Relaxed structures from a DFT study of these cases:
- Ge on Zn's site with added H near the interface of amorphous Al2O3 on amorphous InGaZn4O7
- Ge on Zn's site near the interface of amorphous Al2O3 on amorphous InGaZn4O7

They can include metastable forms and reference structures, such as a clean host or a free molecule. Learned potentials proposed many of the starting structures, and made any amorphous part.

A periodic cell (Al52Ga11GeHIn11O155Zn43, charge +2, net moment 1 μB), relaxed in r2SCAN:
274
Lattice="11 0 0 0 11 0 0 0 25.5228" pbc="T T T"
O 2.188 0.301 -0.002
Al 3.629 1.333 0.031
Zn 3.579 4.375 0.027
O 5.524 3.875 0.148
Zn 0.562 1.308 0.191
O 8.569 7.742 0.181
Al 10.688 4.562 0.331
Zn 2.286 6.926 0.324
Zn 10.53 7.882 0.391
Zn 5.103 8.627 0.373
Ga 6.654 0.485 0.498
In 7.563 5.809 0.635
O 7.014 9.714 0.591
O 3.217 8.814 0.773
Zn 8.628 2.297 1.393
O 3.002 5.58 1.432
O 6.03 7.189 1.436
O 3.972 1.849 1.694
O 10.428 1.54 1.83
O 7.759 3.978 2.033
O 6.885 1.351 2.111
O 10.851 4.454 2.13
O 0.876 7.589 2.074
In 7.752 8.444 2.138
In 5.709 3.175 2.238
Zn 4.471 6.504 2.362
Zn 1.359 5.684 2.551
O 8.725 6.599 2.593
Zn 2.362 8.871 2.589
Zn 10.67 10.888 2.793
Ga 3.072 0.942 3.034
O 9.534 9.338 3.047
O 1.675 10.675 3.015
Zn 0.352 2.763 3.155
O 4.88 4.849 3.297
Zn 10.485 7.635 3.463
In 8.964 4.78 3.594
O 3.809 7.897 3.609
O 6.975 9.562 3.709
Zn 6.347 0.603 3.833
O 2.173 2.4 3.822
O 4.414 10.951 3.833
O 5.473 2.476 4.381
O 1.934 5.45 4.44
Zn 5.238 8.992 4.404
In 3.438 3.846 4.644
O 10.213 3.363 4.705
Ga 8.666 9.986 4.693
O 10.306 0.146 4.832
Zn 5.802 5.713 4.759
O 0.992 8.42 4.806
Zn 2.626 7.259 5.037
Zn 1.133 10.389 5.025
O 9.953 6.383 5.07
O 7.603 4.957 5.26
O 7.681 0.445 5.379
O 6.417 7.337 5.531
Zn 4.317 0.53 5.69
In 0.365 4.832 5.76
Zn 9.45 1.591 5.905
Ga 8.188 6.807 5.886
In 6.458 3.211 6.132
O 4.676 4.686 6.07
O 8.889 8.695 6.07
O 2.452 0.24 6.176
O 5.063 9.696 6.256
In 10.863 8.028 6.523
O 1.833 3.598 6.681
O 3.28 7.646 6.827
Zn 6.633 10.772 6.892
Zn 1.513 1.673 6.964
O 5.409 1.44 7.057
Zn 5.276 7.938 7.074
O 8.226 2.504 7.156
Zn 2.891 9.586 7.339
O 0.534 6.208 7.458
O 10.723 1.471 7.62
O 0.904 9.372 7.656
O 8.637 6.689 7.772
Zn 4.652 5.093 7.955
O 6.17 3.925 8.204
Zn 2.287 6.82 8.238
Zn 4.194 1.243 8.546
Zn 9.7 2.862 8.549
Ga 1.956 3.857 8.534
O 5.73 6.736 8.545
Zn 7.296 5.429 8.619
O 6.929 9.933 8.596
Zn 0.119 10.83 8.6
Zn 6.959 2.208 8.706
In 8.374 8.511 8.808
O 2.546 2.152 8.934
Zn 10.223 5.728 8.916
O 3.815 10.342 8.898
O 3.118 5.147 9.132
O 0.364 4.069 9.424
O 8.765 4.465 9.45
O 9.584 10.03 9.7
O 2.355 7.706 9.901
O 5.677 1.356 9.966
Zn 5.563 10.289 9.983
O 8.525 1.972 10.068
O 1.154 0.021 10.288
Zn 5.502 7.261 10.353
O 10.369 7.064 10.461
O 7.67 7.438 10.65
In 2.83 9.628 10.648
Ga 8.562 0.262 10.661
In 2.151 1.737 11.011
Ga 8.349 3.635 11.113
Ga 1.115 7.249 11.124
Zn 3.463 5.123 11.194
O 4.79 8.861 11.171
H 7.297 9.252 11.164
Ga 5.377 2.473 11.386
O 6.551 3.914 11.354
Zn 0.343 4.426 11.381
Zn 10.848 10.055 11.383
O 7.205 10.193 11.429
O 3.69 3.209 11.545
Ge 8.985 6.95 11.747
O 3.502 0.312 11.787
O 9.497 5.114 11.886
O 4.931 6.188 11.907
O 1.181 8.838 12.042
O 0.577 2.647 12.075
O 1.687 5.735 12.063
O 9.558 0.251 12.271
O 9.449 8.467 12.638
O 8.451 2.663 12.836
Zn 6.388 5.305 12.778
Zn 4.755 7.911 12.958
O 5.646 1.614 13.121
Ga 10.137 1.929 13.105
Zn 8.18 9.863 13.2
Al 4.114 0.52 13.403
O 8.022 6.353 13.449
Zn 0.136 8.53 13.71
O 3.002 7.536 13.841
Zn 9.645 5.273 13.906
Zn 4.3 3.244 14.05
Al 2.032 6.051 14.035
Ga 7.105 2.437 14.11
O 6.314 8.347 14.101
O 3.158 1.657 14.23
Zn 1.537 2.681 14.153
O 2.718 4.402 14.21
O 0.22 6.631 14.213
O 0.224 1.165 14.303
O 6.212 4.098 14.313
O 4.237 9.983 14.322
O 10.482 3.673 14.389
O 7.249 10.668 14.616
O 1.27 9.616 14.839
Al 7.55 7.378 14.942
Al 2.892 8.905 14.949
Al 5.813 9.761 15.239
Al 0.381 10.991 15.535
O 7.82 1.918 15.738
O 9.07 7.854 15.743
O 9.716 10.421 15.912
Al 8.147 0.219 16.009
Al 5.905 4.781 16.049
O 4.348 5.678 15.979
O 1.83 5.992 15.962
O 4.599 3.221 16.106
Al 10.747 3.745 16.116
Al 2.971 4.415 16.134
Al 0.206 6.696 16.055
O 1.484 3.239 16.23
O 6.847 6.366 16.162
O 5.355 0.154 16.529
O 10.085 5.408 16.527
O 3.204 8.391 16.587
O 6.451 8.911 16.678
Al 9.731 8.958 16.942
O 0.889 0.553 17.03
O 7.392 4.155 16.97
O 0.335 8.18 17.047
Al 4.845 1.774 17.093
O 9.837 2.847 17.245
Al 3.531 6.475 17.4
Al 1.623 1.993 17.529
Al 7.952 2.535 17.548
Al 8.549 5.36 17.529
O 7.749 0.061 17.73
Al 6.435 7.466 17.782
Al 1.932 8.637 17.837
O 3.291 1.522 17.913
O 3.075 4.705 17.909
Al 6.1 10.255 17.978
O 6.162 2.34 18.186
O 5.054 6.522 18.398
O 7.804 6.614 18.528
O 2.433 7.173 18.611
O 9.475 9.433 18.637
O 2.227 10.043 18.81
O 1.093 2.939 18.909
O 5.957 8.811 19.043
O 8.775 1.919 19.121
Al 10.201 3.072 19.114
O 9.185 4.583 19.07
Al 3.345 0.341 19.244
O 5.107 0.14 19.313
Al 8.958 0.153 19.255
Al 2.521 4.181 19.481
Al 5.748 3.09 19.715
O 6.472 4.686 20.031
Al 10.001 8.504 20.041
O 3.947 3.091 20.086
O 1.139 5.285 20.056
Al 8.193 5.62 20.143
Al 5.204 5.921 20.063
O 0.732 8.407 20.098
O 10.679 0.253 20.242
Al 2.026 6.949 20.323
O 9.335 6.995 20.449
Al 1.189 10.138 20.406
O 7.759 10.784 20.545
O 3.578 5.567 20.613
Al 5.037 8.637 20.557
O 2.455 0.416 20.775
Al 6.116 0.341 20.874
O 10.539 3.026 20.941
O 3.305 8.329 20.958
O 5.914 2.067 21.141
O 5.864 7.153 21.165
Al 0.581 4.358 21.42
O 9.535 9.181 21.632
O 5.296 9.973 21.65
Al 10.749 1.422 21.666
Al 4.257 2.622 21.837
O 2.198 3.75 22.035
O 8.385 5.537 22.01
O 1.835 6.629 22.127
Al 9.037 7.288 22.18
Al 8.408 10.466 22.221
O 0.961 10.053 22.337
O 9.238 1.112 22.51
Al 3.296 5.327 22.498
Al 2.359 0.306 22.569
Al 2.974 8.065 22.736
O 3.969 1.135 22.762
O 4.721 4.078 22.796
O 1.075 1.601 22.928
O 6.838 0.313 22.974
O 10.799 4.802 22.961
O 7.641 7.928 22.997
O 4.217 6.827 23.14
Al 5.981 7.213 23.07
Al 8.965 4.567 23.327
O 10.44 7.484 23.273
O 7.561 3.369 23.383
Al 10.624 9.304 23.36
Al 5.074 10.552 23.38
Al 7.904 1.649 23.536
O 3.262 9.836 23.483
Al 0.823 6.343 23.648
Al 1.651 3.247 23.767
O 8.969 9.934 23.89
Al 6.047 4.205 23.98
O 2.293 5.082 24.082
O 5.768 8.86 24.092
O 6.536 5.872 24.195
O 1.941 7.855 24.215
Al 7.709 8.874 24.554
O 3.03 2.72 24.749
Al 2.129 9.555 25.007
O 5.058 0.396 25.078
O 0.402 3.139 25.102
O 9.08 4.724 25.112
O 0.304 9.534 25.076
O 8.022 1.461 25.263
O 0.358 6.127 25.422

A periodic cell (Al52Ga11GeHIn11O155Zn43, charge +2, net moment 1 μB), relaxed in r2SCAN:
274
Lattice="11 0 0 0 11 0 0 0 25.5228" pbc="T T T"
O 2.184 0.299 0.02
Al 3.622 1.336 0.037
Zn 3.57 4.369 0.024
Zn 0.551 1.3 0.186
O 5.526 3.881 0.158
O 8.559 7.732 0.176
Al 10.683 4.558 0.337
Zn 2.277 6.932 0.345
Zn 10.524 7.882 0.389
Zn 5.097 8.628 0.389
Ga 6.651 0.489 0.498
In 7.552 5.799 0.63
O 7.007 9.718 0.596
O 3.215 8.814 0.785
Zn 8.63 2.309 1.395
O 3.011 5.573 1.434
O 6.039 7.179 1.436
O 3.966 1.877 1.692
O 10.427 1.548 1.834
O 6.882 1.368 2.11
O 7.76 3.986 2.056
O 10.853 4.461 2.135
O 0.889 7.586 2.057
In 7.764 8.438 2.126
In 5.701 3.179 2.248
Zn 4.483 6.488 2.359
Zn 1.365 5.687 2.55
O 8.763 6.619 2.604
Zn 2.364 8.872 2.613
Zn 10.72 10.895 2.798
Ga 3.072 0.944 3.028
O 9.552 9.359 2.997
O 1.69 10.674 3.043
Zn 0.362 2.77 3.144
O 4.918 4.857 3.326
Zn 10.495 7.649 3.454
In 8.968 4.804 3.612
O 3.826 7.882 3.599
O 6.98 9.535 3.697
Zn 6.369 0.55 3.791
O 2.182 2.423 3.801
O 4.441 10.947 3.763
O 5.413 2.452 4.429
O 1.965 5.458 4.427
Zn 5.228 8.992 4.404
In 3.454 3.85 4.645
Ga 8.696 9.989 4.644
O 10.229 3.374 4.699
O 10.331 0.15 4.818
Zn 5.78 5.776 4.817
O 1.015 8.391 4.765
O 9.976 6.344 5.08
Zn 2.669 7.265 5.054
Zn 1.141 10.367 5.123
O 7.695 0.43 5.338
O 7.597 4.998 5.261
Zn 4.397 0.663 5.604
O 6.424 7.377 5.605
In 0.399 4.838 5.732
Zn 9.476 1.595 5.872
Ga 8.198 6.85 5.918
O 8.955 8.672 5.943
O 2.542 0.333 6.115
In 6.479 3.248 6.13
O 4.675 4.69 6.081
O 5.002 9.768 6.193
In 10.877 8.007 6.497
O 1.855 3.626 6.662
O 3.367 7.664 6.815
Zn 6.644 10.752 6.845
Zn 1.562 1.691 6.958
O 5.5 1.443 7.078
O 8.25 2.505 7.1
Zn 5.43 8.11 7.215
Zn 3.027 9.633 7.233
O 0.594 6.216 7.425
O 0.953 9.499 7.399
O 10.761 1.508 7.572
O 8.701 6.786 7.791
Zn 4.702 5.13 7.96
O 6.233 3.973 8.185
Zn 2.375 6.827 8.196
O 6.76 9.552 8.362
Zn 4.245 1.195 8.538
Zn 9.704 2.856 8.506
Ga 2.008 3.87 8.514
Zn 0.133 10.825 8.503
O 5.725 6.729 8.591
Zn 6.96 2.235 8.677
Zn 7.334 5.499 8.695
Zn 10.257 5.698 8.842
O 2.613 2.164 8.877
O 3.929 10.295 8.867
O 3.15 5.162 9.13
In 8.359 8.492 9.062
O 0.421 4.066 9.407
O 8.813 4.452 9.389
O 9.617 10.077 9.61
O 2.326 7.747 9.835
O 5.701 1.339 9.936
O 8.535 1.985 9.997
Zn 5.712 10.212 10
O 1.266 0.02 10.128
O 10.396 7.057 10.34
Zn 5.539 7.231 10.412
O 7.685 7.101 10.58
In 2.904 9.624 10.584
Ga 8.606 0.303 10.698
In 2.184 1.738 10.954
Ga 8.365 3.588 11.07
Ga 1.113 7.252 11.063
Zn 3.471 5.099 11.198
O 4.794 8.824 11.211
O 7.285 10.184 11.193
O 6.572 3.893 11.329
Zn 10.97 10.2 11.304
Ga 5.405 2.442 11.364
Zn 0.389 4.399 11.363
O 3.716 3.188 11.506
Ge 9.058 6.792 11.691
O 3.463 0.289 11.792
O 9.52 4.968 11.854
O 4.924 6.144 11.949
O 1.686 5.762 12.038
O 1.131 8.851 11.962
O 9.774 0.4 12.105
O 0.682 2.655 12.104
O 8.441 2.611 12.828
Zn 6.402 5.244 12.786
Zn 4.69 7.864 12.967
Zn 7.553 9.681 12.99
O 5.639 1.577 13.086
Ga 10.167 1.958 13.093
O 9.329 8.833 13.315
Al 4.1 0.517 13.392
O 7.955 6.242 13.572
Zn 0.254 8.624 13.667
Zn 9.63 5.304 13.914
O 2.955 7.558 13.853
Al 2.006 6.053 14.034
Ga 7.1 2.374 14.096
Zn 1.55 2.679 14.136
Zn 4.297 3.246 14.054
O 6.292 8.358 14.067
O 3.172 1.662 14.239
O 2.71 4.408 14.196
O 0.215 6.697 14.219
O 6.177 4.03 14.324
H 9.192 8.536 14.256
O 4.219 9.987 14.328
O 0.186 1.222 14.37
O 10.504 3.72 14.365
O 7.15 10.691 14.605
O 1.312 9.69 14.867
Al 7.444 7.318 14.972
Al 2.889 8.922 14.977
Al 5.752 9.798 15.286
Al 0.351 0.015 15.566
O 7.824 1.895 15.739
O 8.937 7.876 15.779
O 9.703 10.407 15.936
Al 8.126 0.183 15.969
O 4.312 5.662 15.988
O 1.811 5.967 15.958
O 4.572 3.217 16.137
Al 10.745 3.752 16.095
Al 2.949 4.404 16.141
Al 5.867 4.743 16.062
Al 0.215 6.688 16.055
O 1.476 3.232 16.235
O 6.735 6.355 16.201
O 10.072 5.424 16.523
O 5.295 0.144 16.565
O 3.182 8.373 16.603
O 6.358 8.885 16.68
O 7.385 4.148 16.966
O 0.299 8.178 17.03
Al 9.689 8.953 16.959
O 0.843 0.561 17.077
Al 4.818 1.771 17.118
O 9.826 2.885 17.242
Al 3.51 6.46 17.416
Al 1.601 1.996 17.544
Al 7.947 2.521 17.522
Al 8.558 5.326 17.554
O 7.723 0.014 17.706
Al 6.402 7.441 17.792
Al 1.9 8.625 17.842
O 3.265 1.52 17.935
O 3.048 4.698 17.921
Al 6.074 10.235 17.989
O 6.155 2.329 18.19
O 5.018 6.52 18.43
O 7.789 6.592 18.524
O 2.391 7.157 18.613
O 9.457 9.417 18.654
O 2.206 10.027 18.816
O 1.076 2.94 18.925
O 8.771 1.894 19.087
Al 10.188 3.06 19.114
O 9.175 4.572 19.099
O 5.963 8.797 19.064
Al 8.937 0.134 19.242
Al 3.323 0.325 19.248
O 5.085 0.123 19.326
Al 2.503 4.175 19.496
Al 5.742 3.081 19.719
O 6.457 4.679 20.043
O 3.941 3.09 20.094
O 1.117 5.281 20.071
Al 5.183 5.907 20.084
O 0.714 8.398 20.107
Al 9.983 8.497 20.057
Al 8.172 5.615 20.155
O 10.663 0.24 20.25
Al 2.005 6.942 20.332
Al 1.171 10.13 20.411
O 9.306 6.993 20.459
O 7.746 10.783 20.549
O 3.555 5.56 20.627
Al 5.028 8.624 20.567
O 2.437 0.407 20.779
Al 6.1 0.329 20.877
O 10.516 3.012 20.948
O 3.294 8.321 20.964
O 5.907 2.056 21.145
O 5.85 7.139 21.18
Al 0.558 4.344 21.425
O 9.523 9.176 21.646
Al 10.737 1.409 21.669
O 5.291 9.959 21.662
Al 4.253 2.614 21.841
O 2.179 3.743 22.038
O 8.372 5.531 22.024
O 1.821 6.63 22.139
Al 9.021 7.281 22.193
Al 8.396 10.462 22.226
O 0.952 10.042 22.343
O 9.227 1.104 22.518
Al 3.278 5.322 22.506
Al 2.348 0.297 22.572
Al 2.96 8.06 22.744
O 3.961 1.126 22.761
O 4.708 4.071 22.802
O 1.062 1.589 22.937
O 6.828 0.306 22.987
O 10.785 4.793 22.97
O 7.625 7.928 23.002
Al 5.966 7.209 23.079
O 4.202 6.821 23.151
Al 8.955 4.557 23.335
O 10.427 7.478 23.285
O 7.549 3.362 23.388
Al 10.612 9.3 23.366
Al 5.064 10.547 23.388
Al 7.895 1.643 23.541
O 3.251 9.833 23.493
Al 0.813 6.338 23.657
Al 1.64 3.24 23.768
O 8.958 9.931 23.898
Al 6.037 4.201 23.982
O 2.279 5.074 24.087
O 5.755 8.854 24.105
O 6.527 5.866 24.197
O 1.931 7.851 24.23
Al 7.696 8.873 24.556
O 3.025 2.716 24.743
Al 2.124 9.553 25.02
O 5.051 0.399 25.086
O 0.396 3.134 25.109
O 9.07 4.709 25.124
O 0.297 9.539 25.08
O 8.021 1.464 25.27
O 0.346 6.122 25.427

A periodic cell (Al52Ga11GeHIn11O155Zn43, charge +1), relaxed in r2SCAN:
274
Lattice="11 0 0 0 11 0 0 0 25.5228" pbc="T T T"
Al 3.604 1.315 0.047
Zn 3.555 4.359 0.063
Zn 0.545 1.309 0.214
O 5.511 3.883 0.164
O 8.564 7.723 0.172
Al 10.65 4.561 0.337
Zn 2.27 6.91 0.326
Zn 5.056 8.606 0.352
Ga 6.627 0.443 0.485
Zn 10.508 7.885 0.494
O 6.991 9.679 0.576
In 7.486 5.76 0.654
O 3.169 8.799 0.774
Zn 8.625 2.204 1.411
O 2.95 5.564 1.447
O 5.921 7.18 1.384
O 3.955 1.812 1.707
O 10.429 1.49 1.849
O 7.741 3.831 2.039
O 6.852 1.286 2.103
O 10.811 4.434 2.13
In 7.727 8.382 2.121
O 0.818 7.593 2.156
In 5.686 3.107 2.265
Zn 4.437 6.462 2.383
O 8.406 6.444 2.504
Zn 1.299 5.69 2.57
Zn 2.367 8.852 2.609
Zn 10.727 10.843 2.842
O 9.54 9.299 2.979
Ga 3.065 0.898 3.078
O 1.684 10.623 3.087
Zn 0.338 2.74 3.167
O 4.845 4.779 3.291
In 8.945 4.713 3.549
O 3.764 7.849 3.633
Zn 10.572 7.743 3.705
O 6.957 9.51 3.675
Zn 6.371 0.484 3.787
O 2.168 2.407 3.775
O 4.442 10.874 3.767
O 1.92 5.45 4.436
Zn 5.21 8.95 4.408
O 5.385 2.379 4.454
Ga 8.666 9.95 4.63
O 10.228 3.305 4.726
In 3.384 3.842 4.673
Zn 5.769 5.676 4.742
O 10.312 0.107 4.843
O 9.906 6.21 4.85
O 0.931 8.378 5.028
Zn 2.581 7.26 5.1
O 7.541 4.856 5.182
Zn 1.139 10.37 5.249
O 7.683 0.392 5.358
O 6.403 7.294 5.488
Zn 4.476 0.703 5.58
In 0.328 4.879 5.746
Ga 8.206 6.731 5.783
O 8.946 8.529 5.774
Zn 9.483 1.594 5.892
O 2.622 0.456 6.033
In 6.469 3.197 6.143
O 4.662 4.649 6.078
O 5.043 9.704 6.245
O 1.831 3.656 6.67
O 3.351 7.657 6.834
Zn 1.541 1.713 6.884
In 10.817 8.235 6.872
Zn 6.667 10.703 6.899
O 5.529 1.403 7.117
Zn 5.374 7.927 7.086
O 8.257 2.495 7.156
Zn 3.125 9.694 7.219
O 0.56 6.242 7.428
O 1.11 9.79 7.402
O 10.782 1.576 7.607
O 8.592 6.479 7.605
Zn 4.649 5.086 7.961
O 6.149 3.885 8.22
Zn 2.339 6.831 8.209
Zn 4.236 1.282 8.548
Zn 9.71 2.918 8.545
Ga 1.946 3.885 8.524
Zn 7.292 5.397 8.535
O 6.964 9.725 8.527
O 5.708 6.691 8.555
Zn 0.196 10.949 8.639
Zn 6.992 2.183 8.696
In 8.673 8.549 8.716
Zn 10.187 5.784 8.848
O 3.91 10.382 8.892
O 2.619 2.225 8.971
O 3.111 5.173 9.149
O 0.362 4.111 9.416
O 8.77 4.503 9.466
O 2.27 7.823 9.814
O 9.696 10.222 9.785
Zn 5.669 10.249 9.923
O 5.737 1.339 9.987
O 8.554 2.031 10.097
O 1.245 0.089 10.317
Zn 5.64 7.292 10.349
O 10.415 7.042 10.494
O 7.738 7.481 10.627
In 2.897 9.678 10.612
Ga 8.633 0.355 10.756
In 2.216 1.798 11.042
Ga 8.364 3.68 11.114
Ga 1.151 7.297 11.116
H 7.456 9.279 11.087
Zn 3.512 5.147 11.174
O 4.824 8.867 11.153
Ga 5.43 2.459 11.393
O 6.568 3.925 11.381
Zn 0.358 4.476 11.358
O 7.283 10.197 11.401
Zn 10.927 10.152 11.42
O 3.762 3.242 11.619
Ge 9.019 6.968 11.732
O 3.554 0.346 11.799
O 9.512 5.129 11.91
O 4.969 6.213 11.893
O 0.621 2.703 12.107
O 1.732 5.774 12.053
O 1.22 8.878 12.053
O 9.601 0.293 12.377
O 9.467 8.463 12.665
O 8.469 2.694 12.85
Zn 6.407 5.327 12.783
Zn 4.76 7.928 12.931
O 5.694 1.606 13.134
Ga 10.169 2.002 13.162
Zn 8.205 9.867 13.201
Al 4.156 0.534 13.415
O 8.023 6.359 13.47
Zn 0.161 8.538 13.698
Zn 9.643 5.298 13.917
O 3.019 7.548 13.852
Zn 4.315 3.28 14.004
Al 2.047 6.066 14.029
Ga 7.124 2.46 14.113
O 6.287 8.325 14.128
O 3.207 1.675 14.246
Zn 1.583 2.689 14.161
O 2.721 4.417 14.223
O 0.24 6.637 14.228
O 0.266 1.209 14.343
O 6.211 4.11 14.319
O 4.243 9.995 14.331
O 10.465 3.691 14.408
O 7.255 10.635 14.628
O 1.277 9.627 14.849
Al 7.545 7.375 14.95
Al 2.9 8.918 14.952
Al 5.811 9.746 15.247
Al 0.39 0.003 15.545
O 7.821 1.912 15.74
O 9.053 7.866 15.76
O 9.725 10.434 15.918
Al 8.146 0.214 16.01
O 4.357 5.686 15.991
O 1.852 6.006 15.982
O 4.6 3.232 16.11
Al 10.75 3.753 16.128
Al 2.987 4.413 16.14
Al 5.904 4.778 16.054
Al 0.225 6.697 16.067
O 1.488 3.248 16.239
O 6.869 6.356 16.189
O 5.354 0.155 16.534
O 10.09 5.419 16.541
O 3.203 8.403 16.595
O 6.427 8.905 16.698
Al 9.734 8.967 16.942
O 7.391 4.146 16.968
O 0.336 8.187 17.049
O 0.893 0.549 17.05
Al 4.84 1.777 17.087
O 9.841 2.843 17.248
Al 3.513 6.479 17.398
Al 1.62 1.997 17.534
Al 8.526 5.378 17.518
Al 7.951 2.534 17.55
O 7.744 0.053 17.731
Al 6.419 7.47 17.802
Al 1.93 8.644 17.841
O 3.288 1.523 17.916
O 3.075 4.704 17.918
Al 6.089 10.257 17.987
O 6.156 2.337 18.188
O 5.033 6.533 18.41
O 7.782 6.611 18.55
O 2.415 7.173 18.615
O 9.47 9.428 18.64
O 2.222 10.041 18.825
O 1.086 2.939 18.914
O 8.77 1.914 19.119
Al 10.193 3.073 19.115
O 9.167 4.578 19.061
O 5.947 8.816 19.06
O 5.096 0.144 19.32
Al 8.948 0.148 19.258
Al 3.333 0.347 19.254
Al 2.508 4.181 19.488
Al 5.728 3.081 19.716
O 6.45 4.678 20.03
Al 9.987 8.492 20.042
O 3.927 3.079 20.091
O 1.119 5.281 20.059
Al 8.181 5.609 20.143
Al 5.183 5.914 20.068
O 0.719 8.405 20.106
O 10.664 0.252 20.248
Al 2.006 6.945 20.328
O 9.336 6.975 20.449
Al 1.171 10.136 20.415
O 7.744 10.784 20.543
O 3.558 5.556 20.618
Al 5.015 8.629 20.562
O 2.434 0.415 20.785
Al 6.103 0.336 20.89
O 10.525 3.026 20.943
O 3.284 8.317 20.965
O 5.897 2.064 21.145
O 5.84 7.146 21.17
Al 0.56 4.362 21.432
O 9.507 9.169 21.623
O 5.266 9.97 21.647
Al 10.732 1.422 21.672
Al 4.24 2.612 21.842
O 2.174 3.749 22.045
O 8.363 5.527 22.005
O 1.812 6.614 22.133
Al 9.018 7.28 22.177
Al 8.394 10.458 22.219
O 0.93 10.053 22.348
O 9.218 1.108 22.509
Al 3.269 5.316 22.51
Al 2.334 0.302 22.582
Al 2.952 8.052 22.743
O 3.947 1.128 22.764
O 4.695 4.066 22.802
O 1.055 1.601 22.935
O 6.815 0.306 22.957
O 10.77 4.8 22.971
O 7.621 7.915 22.997
O 4.193 6.814 23.144
Al 5.959 7.204 23.073
Al 8.929 4.568 23.339
O 10.422 7.475 23.262
O 7.533 3.357 23.387
Al 10.603 9.287 23.383
Al 5.046 10.535 23.38
Al 7.88 1.639 23.536
O 3.233 9.825 23.483
Al 0.793 6.34 23.663
Al 1.633 3.244 23.783
O 8.948 9.925 23.884
Al 6.019 4.192 23.987
O 2.269 5.074 24.097
O 5.737 8.851 24.075
O 6.518 5.855 24.181
O 1.916 7.843 24.215
Al 7.704 8.85 24.56
O 3.012 2.711 24.766
Al 2.094 9.543 25.014
O 5.028 0.379 25.07
O 0.379 3.137 25.112
O 9.046 4.719 25.116
O 0.277 9.511 25.093
O 7.995 1.425 25.257
O 0.333 6.131 25.444
O 2.159 0.291 25.514
